Relaxed structures from a DFT study of the reaction Ir(CO)* → Ir* + CO* on Ir(111) precovered with 5.8 CO per nm²

They can include metastable forms and reference structures, such as a clean host or a free molecule. Learned potentials proposed many of the starting structures, and made any amorphous part.

A slab (C6Ir96O6), relaxed in rev-vdW-DF2 with the first 64 atoms held:
108
Lattice="10.9144 0 0 -5.4572 9.4522 0 0 0 27.5" pbc="T T F"
Ir 1.364 0.788 6
Ir 4.093 0.788 6
Ir 6.822 0.788 6
Ir 9.55 0.788 6
Ir 0 3.151 6
Ir 2.729 3.151 6
Ir 5.457 3.151 6
Ir 8.186 3.151 6
Ir -1.364 5.514 6
Ir 1.364 5.514 6
Ir 4.093 5.514 6
Ir 6.822 5.514 6
Ir -2.729 7.877 6
Ir 0 7.877 6
Ir 2.729 7.877 6
Ir 5.457 7.877 6
Ir 0 0 8.228
Ir 2.729 0 8.228
Ir 5.457 0 8.228
Ir 8.186 0 8.228
Ir -1.364 2.363 8.228
Ir 1.364 2.363 8.228
Ir 4.093 2.363 8.228
Ir 6.822 2.363 8.228
Ir -2.729 4.726 8.228
Ir 0 4.726 8.228
Ir 2.729 4.726 8.228
Ir 5.457 4.726 8.228
Ir -4.093 7.089 8.228
Ir -1.364 7.089 8.228
Ir 1.364 7.089 8.228
Ir 4.093 7.089 8.228
Ir 0 1.575 10.456
Ir 2.729 1.575 10.456
Ir 5.457 1.575 10.456
Ir 8.186 1.575 10.456
Ir -1.364 3.938 10.456
Ir 1.364 3.938 10.456
Ir 4.093 3.938 10.456
Ir 6.822 3.938 10.456
Ir -2.729 6.301 10.456
Ir 0 6.301 10.456
Ir 2.729 6.301 10.456
Ir 5.457 6.301 10.456
Ir -4.093 8.665 10.456
Ir -1.364 8.665 10.456
Ir 1.364 8.665 10.456
Ir 4.093 8.665 10.456
Ir 1.364 0.788 12.684
Ir 4.093 0.788 12.684
Ir 6.822 0.788 12.684
Ir 9.55 0.788 12.684
Ir 0 3.151 12.684
Ir 2.729 3.151 12.684
Ir 5.457 3.151 12.684
Ir 8.186 3.151 12.684
Ir -1.364 5.514 12.684
Ir 1.364 5.514 12.684
Ir 4.093 5.514 12.684
Ir 6.822 5.514 12.684
Ir -2.729 7.877 12.684
Ir 0 7.877 12.684
Ir 2.729 7.877 12.684
Ir 5.457 7.877 12.684
Ir 5.481 0.011 14.926
Ir 8.182 0.002 14.928
Ir 6.824 2.337 14.926
Ir 9.548 2.348 14.894
Ir 1.368 2.369 14.899
Ir 4.106 2.356 14.895
Ir 0.016 4.717 14.899
Ir 2.725 4.72 14.899
Ir 5.462 4.727 14.899
Ir 8.18 4.719 14.889
Ir -1.361 7.097 14.889
Ir 1.376 7.098 14.894
Ir 4.106 7.09 14.9
Ir 6.809 7.096 14.93
Ir -2.727 9.448 14.899
Ir 5.463 9.441 14.9
Ir 0.017 1.576 17.045
Ir 2.731 1.576 17.043
Ir 4.094 3.936 17.043
Ir 2.737 6.286 17.045
Ir 6.85 3.948 17.053
Ir -1.365 3.953 17.051
Ir -2.689 6.279 17.066
Ir -0.013 6.295 17.051
Ir -1.358 8.635 17.053
Ir 4.114 8.652 17.064
Ir 5.428 1.592 17.297
Ir 8.235 1.59 17.291
Ir 1.367 3.937 17.302
Ir 5.459 6.275 17.295
Ir 1.376 8.615 17.29
Ir -4.069 8.677 17.294
C 5.232 1.705 19.13
C 8.439 1.695 19.124
C 1.383 3.926 19.148
C 5.366 6.115 19.132
C 1.386 8.385 19.123
C -3.974 8.835 19.132
O 5.106 1.778 20.277
O 8.571 1.761 20.271
O 1.395 3.919 20.303
O 5.311 6.01 20.282
O 1.395 8.238 20.27
O -3.909 8.934 20.281
